Relaxed structures: amorphous Ta78Ti13Zr9 oxide

A learned potential made each cell by melting and quenching, and DFT then relaxed it at 0 K.

A cell of the glass, with its volume free (O72Ta24Ti4Zr2), relaxed in r2SCAN+rVV10:
102
Lattice="11.0995 0 0 0 11.0995 0 0 0 11.0995" pbc="T T T"
Ta 10.573 8.069 0.151
O 3.293 4.661 0.414
Ta 4.345 8.828 0.417
O 8.779 1.509 0.572
O 11.046 6.01 0.581
O 0.349 0.914 0.717
O 8.796 7.7 0.873
O 4.114 10.596 0.969
Ta 4.761 1.344 1.1
O 2.884 2.036 1.156
O 2.952 7.901 1.282
O 9.114 4.212 1.378
O 5.063 3.202 1.615
Ta 7.212 8.114 1.8
O 0.207 8.399 1.858
Ta 10.856 4.846 2.083
O 5.213 8.253 2.122
O 7.61 9.978 2.09
Ta 8.938 2.509 2.222
Ta 3.403 3.966 2.237
O 6.85 6.189 2.29
O 1.59 4.604 2.412
O 5.764 0.925 2.621
O 4.268 5.552 2.915
Ti 3.643 7.341 2.939
O 10.57 2.987 2.951
O 7.361 3.248 3.078
O 10.472 6.193 3.356
O 8.311 1.002 3.485
O 3.035 2.707 3.653
Ta 6.48 5.057 3.723
O 1.909 7.453 3.667
O 10.026 9.792 3.667
O 7.692 8.241 3.774
Ta 0.1 8.251 3.757
Ta 8.193 10.068 3.947
Ta 6.463 1.749 4.217
O 5.421 3.445 4.374
O 4.125 8.202 4.509
O 8.191 5.199 4.576
O 1.151 9.393 4.944
O 6.555 10.816 4.933
O 5.641 5.975 5.122
O 4.796 1.278 5.285
O 10.197 7.639 5.344
Ti 3.6 2.787 5.354
O 3.379 4.683 5.529
Ta 9.706 5.85 5.472
O 0.046 4.67 5.579
Ta 2.593 8.4 5.621
O 7.585 2.244 5.75
O 2.042 6.648 6.027
O 8.706 10.159 6.091
O 1.942 2.802 6.317
O 3.554 10.05 6.26
Ta 5.308 10.798 6.512
Ta 1.673 4.845 6.709
Ta 4.945 5.19 6.783
O 10.028 2.086 6.915
O 4.76 3.209 6.988
O 6.77 4.788 7.049
O 8.989 5.895 7.215
Ta 8.208 1.763 7.437
O 5.836 9.267 7.418
O 1.298 0.347 7.472
Ti 0.627 1.987 7.531
O 6.569 0.768 7.658
O 2.293 8.503 7.681
O 0.475 6.014 7.833
O 5.12 6.854 7.777
Ta 9.099 9.706 7.824
O 4.202 0.649 7.941
O 3.22 5.145 7.945
O 10.754 8.928 7.856
O 0.91 3.775 8.323
Zr 2.758 10.416 8.423
Ta 7.883 5.072 8.557
Ti 0.885 7.718 8.648
O 9.03 0.329 8.697
O 7.522 3.005 8.65
O 7.838 8.666 8.67
Zr 5.159 2.347 8.816
Ta 5.959 8.075 9.013
O 5.267 4.371 9.327
O 0.1 1.622 9.417
O 9.472 4.474 9.47
O 7.104 6.439 9.474
O 3.181 2.693 9.566
O 10.372 6.974 9.644
O 4.37 9.286 9.557
Ta 0.157 5.085 9.742
O 1.872 6.151 9.819
Ta 3.706 5.406 9.89
O 2.28 0.255 10.099
O 1.079 8.655 10.207
O 4.581 6.978 10.359
O 5.659 1.419 10.594
Ta 10.089 0.601 10.653
Ta 1.784 2.003 10.659
O 9.866 9.834 10.696
O 0.689 3.665 10.997
O 6.327 8.594 11.046

A cell of the glass, with its volume free (O72Ta24Ti3Zr3), relaxed in r2SCAN+rVV10:
102
Lattice="11.1263 0 0 0 11.1263 0 0 0 11.1263" pbc="T T T"
O 10.482 0.779 0.031
Ta 8.119 5.985 0.173
O 9.659 7.483 0.22
O 6.795 9.908 0.156
Ta 0.605 7.539 0.302
O 3.871 4.887 0.408
O 0.292 9.46 0.438
O 7.553 4.091 0.542
O 6.129 6.167 0.522
O 5.115 0.842 0.603
Ta 1.029 0.103 0.663
Ta 6.856 0.593 0.972
O 0.542 5.952 1.347
O 4.37 7.718 1.335
O 7.457 7.983 1.367
O 2.574 10.429 1.61
Ta 4.823 5.54 1.908
O 1.721 7.89 1.989
O 1.01 1.471 2.069
O 7.259 2.024 2.193
O 8.35 5.766 2.224
Ta 8.03 3.738 2.29
O 9.799 3.245 2.387
Ta 3.28 8.954 2.412
O 5.678 4.037 2.741
O 7.515 10.744 2.677
O 4.951 9.841 2.836
O 3.254 5.887 3.019
Ta 1.357 6.021 3.088
O 0.846 4.25 3.21
O 5.878 6.676 3.154
Ta 7.604 7.39 3.253
Ta 0.171 2.441 3.424
O 8.987 8.774 3.389
O 0.087 10.044 3.573
O 9.983 1.135 3.932
O 5.322 1.275 3.909
O 0.439 7.264 4.149
Ta 6.111 10.646 4.064
O 2.726 8.9 4.232
Ta 9.336 10.471 4.175
O 7.708 3.733 4.365
Ta 5.887 2.976 4.57
O 6.652 8.679 4.604
O 8.301 6.309 4.663
O 1.419 2.362 4.898
Ta 0.951 9.056 4.919
O 7.782 0.038 5.15
O 4.627 4.061 5.304
O 10.394 3.703 5.464
O 1.811 5.184 5.543
Ta 8.912 4.881 5.7
O 4.668 7.045 5.807
O 10.008 9.781 5.865
O 5.475 10.455 5.924
O 1.493 10.585 6.034
O 6.352 2.075 6.21
Ta 1.116 3.468 6.444
Zr 3.584 5.435 6.449
Ta 5.837 8.376 6.423
O 1.016 7.992 6.522
O 9.945 6.194 6.598
O 7.663 4.419 6.985
Ta 6.795 0.418 7.089
O 6.906 7.094 7.313
O 7.522 9.61 7.281
O 0.87 1.927 7.496
O 2.694 3.841 7.537
Ta 0.23 6.797 7.701
O 4.525 8.873 7.686
Ti 9.36 9.742 7.729
Ta 1.536 0.1 7.768
O 8.513 0.824 7.813
O 0.232 4.714 7.888
O 3.277 0.663 7.984
O 2.519 6.635 8.046
Ti 6.679 5.499 8.126
O 4.917 4.97 8.164
O 10.112 8.2 8.204
O 10.761 11.006 8.448
O 1.953 9.489 8.632
O 5.863 0.411 8.666
Ta 3.276 8.185 8.998
O 10.011 2.797 9.308
O 7.777 5.358 9.493
Ta 9.447 1.028 9.571
Zr 3.493 4.226 9.641
O 0.233 6.427 9.666
O 4.866 7.149 9.673
O 8.91 10.105 9.701
Zr 4.179 0.552 9.809
Ta 10.999 4.381 9.8
O 4.253 2.54 9.861
O 7.429 7.739 10.073
O 2.044 0.542 10.327
O 1.538 3.854 10.321
O 4.337 9.503 10.355
O 2.26 7.624 10.575
O 7.87 1.263 10.656
Ti 8.469 8.897 10.958
O 9.79 4.924 11.092
Ta 5.652 8.164 11.059

A cell of the glass, with its volume free (O72Ta24Ti4Zr2), relaxed in r2SCAN+rVV10:
102
Lattice="11.2552 0 0 0 11.2552 0 0 0 11.2552" pbc="T T T"
O 0.376 10.567 0
O 3.514 9.603 0.081
O 8.322 1.439 0.154
O 10.602 5.421 0.177
O 5.436 2.539 0.744
O 6.102 8.159 0.708
O 1.816 6.925 0.833
O 2.45 0.801 1.072
Ta 7.575 7.142 1.175
Ta 4.957 9.612 1.258
O 10.922 1.414 1.635
Ta 0.903 11.16 1.632
Ta 4.013 1.755 1.657
O 2.9 3.356 1.658
Ta 9.078 1.536 1.925
O 4.805 0.04 2.1
O 8.107 11.097 2.122
O 7.321 5.618 2.202
O 8.829 8.135 2.159
O 8.481 3.246 2.293
O 1.573 9.361 2.252
Ti 2.781 7.07 2.418
O 4.029 8.475 2.455
O 3.933 5.732 2.573
O 10.617 10.289 2.961
O 1.537 5.352 3.245
O 6.553 9.385 3.245
Ta 8.777 9.715 3.198
Ta 2.992 4.181 3.356
O 10.204 5.315 3.417
O 4.056 2.16 3.521
Ta 8.481 4.754 3.583
O 1.52 0.157 3.73
O 9.282 1.189 3.866
Ta 0.938 9.378 4.052
O 1.989 7.585 4.157
O 10.783 8.163 4.389
Ti 2.88 0.994 4.625
O 1.913 2.864 4.555
Zr 0.254 6.275 4.637
O 7.98 6.198 4.723
O 4.245 10.979 4.732
Ta 5.46 9.568 4.775
O 4.123 4.527 4.916
O 8.506 3.519 5.032
O 8.573 9.529 5.006
O 4.449 8.027 5.172
Ta 9.046 1.699 5.66
O 1.923 9.571 5.658
O 7.282 0.972 5.89
O 1.204 4.921 5.938
O 10.898 2.21 6.237
O 2.428 1.183 6.34
Ta 2.911 7.958 6.31
O 6.414 9.764 6.3
O 10.123 6.033 6.35
O 9.664 11.226 6.445
Ta 1.39 3.039 6.454
O 6.178 5.894 6.529
Ta 4.749 4.7 6.689
Ta 8.078 6.229 6.652
O 1.115 7.284 6.678
O 5.926 3.188 6.79
Ta 8.373 9.938 6.954
O 8.045 7.964 7.181
O 3.128 3.409 7.321
O 3.521 6.257 7.25
Ti 6.489 1.617 7.463
O 4.81 0.905 7.566
O 8.731 2.23 7.642
Ta 0.319 5.844 7.702
O 3.489 8.987 7.718
O 0.147 3.978 7.904
O 8.301 5.102 8.148
O 9.784 9.327 8.213
O 1.226 1.912 8.311
O 7.492 11.05 8.341
Ta 3.17 1.46 8.366
Ta 10.457 2.125 8.51
O 4.998 4.693 8.713
O 10.432 6.399 9.078
O 2.765 11.058 9.189
O 10.388 0.44 9.294
O 1.661 5.906 9.325
O 6.504 1.955 9.415
Ti 3.593 5.832 9.442
O 1.137 8.633 9.523
Ta 2.883 9.199 9.56
O 3.875 2.372 9.81
O 3.915 7.526 9.782
O 9.962 3.157 9.943
Ta 10.339 9.786 9.942
Zr 8.964 4.945 10.024
Ta 7.347 0.321 10.239
Ta 5.446 3.607 10.352
O 8.643 10.121 10.625
O 7.137 4.299 10.655
O 8.243 6.715 10.822
Ta 0.403 6.756 10.803
O 4.192 4.956 10.95
O 10.508 8.209 11.104
O 5.959 10.731 11.05

A cell of the glass, with its volume free (O69Ta22Ti4Zr3), relaxed in r2SCAN+rVV10:
98
Lattice="10.8422 0 0 0 10.8422 0 0 0 10.8422" pbc="T T T"
O 8.784 9.234 0.095
O 8.62 3.518 0.206
O 3.987 8.319 0.207
O 7.274 0.789 0.347
O 10.338 5.324 0.408
O 4.856 5.831 0.361
O 3.368 3.508 0.813
O 0.407 7.823 0.935
Ta 6.974 2.451 1.011
O 6.486 8.054 1.303
O 2.703 0.624 1.377
Ta 1.973 2.405 1.442
Ta 6.579 6.119 1.434
O 5.155 10.221 1.408
O 0.307 10.432 1.442
Ta 9.656 4.255 1.728
O 2.384 5.846 1.902
O 5.905 4.325 2.021
Ti 4.587 8.411 2.119
O 5.59 1.858 2.225
O 8.6 2.514 2.324
Ta 3.955 4.725 2.277
O 2.69 8.761 2.296
O 0.451 3.563 2.365
O 8.235 5.402 2.487
O 4.831 6.674 2.581
Ta 1.148 7.096 2.575
Ta 1.632 10.36 2.913
O 1.19 1.402 3.083
O 2.795 3.279 3.099
O 10.45 6.026 3.193
Ta 5.517 0.351 3.39
O 0.393 8.794 3.412
O 7.37 0.256 3.498
O 3.473 0.039 3.643
O 5.396 9.131 3.726
Ti 8.822 1.467 3.888
O 7.119 7.017 3.994
O 4.068 4.972 4.218
O 2.089 7.119 4.249
O 9.801 10.771 4.239
Ta 8.813 6.243 4.349
Ta 1.202 2.993 4.422
O 10.236 2.533 4.743
O 7.648 2.528 4.801
O 1.521 10.373 4.926
O 1.421 4.702 5.032
O 5.1 0.989 5.133
O 9.497 7.79 5.132
Ti 2.963 5.937 5.235
Ta 10.63 9.391 5.246
Ta 5.958 8 5.3
Ti 3.242 0.487 5.495
O 2.361 2.063 5.611
O 8.639 4.879 5.602
O 4.352 7.301 5.724
O 6.331 9.519 6.312
Ta 7.822 3.244 6.496
O 0.972 8.396 6.479
O 7.002 6.974 6.624
O 6.028 3.687 6.701
O 9.73 10.285 6.776
O 7.336 1.186 6.945
O 3.956 10.475 6.976
O 2.611 5.639 7.069
Ta 5.74 0.069 7.617
O 1.448 0.025 7.658
O 9.168 2.518 7.785
Ta 8.936 0.554 8.015
O 5.215 1.794 8.119
O 1.338 2.777 8.073
Ta 1.583 9.017 8.126
O 7.525 4.541 8.387
Ta 1.946 4.654 8.434
Ta 7.068 6.579 8.439
O 0.103 4.986 8.494
Ta 5.42 3.618 8.603
O 5.223 5.705 8.559
O 3.236 8.2 8.554
O 7.534 10.33 8.729
O 3.614 3.719 8.838
O 8.876 6.747 8.776
O 0.105 8.42 9.086
Ta 1.317 1.29 9.158
O 10.241 0.408 9.444
O 6.112 7.926 9.399
Zr 9.292 4.921 9.531
O 5.225 10.37 9.459
O 3.095 1.249 9.682
Ta 4.119 6.886 9.75
O 2.505 5.903 9.804
O 1.685 10.013 10.074
O 6.079 3.141 10.326
O 7.44 5.888 10.677
Zr 6.821 9.605 10.722
Zr 3.612 10.417 10.711
O 0.815 2.374 10.774
Ta 10.65 9.336 10.823
